Relaxed crystal structures

Cu2Mg(PO4)2 (P21/c), relaxed in HSE06:
{"group": "P2_1/n", "cell": {"a": 7.731, "b": 7.986, "c": 5.135, "beta": 92.8}, "sites": [["Cu", "4e", 0.6177, 0.1418, 0.6111], ["Mg", "2a", 0, 0, 0], ["P", "4e", 0.1987, 0.1967, 0.5351], ["O", "4e", 0.0658, 0.1543, 0.3082], ["O", "4e", 0.1128, 0.1977, 0.795], ["O", "4e", 0.2632, 0.3708, 0.4522], ["O", "4e", 0.3486, 0.0703, 0.544]]}
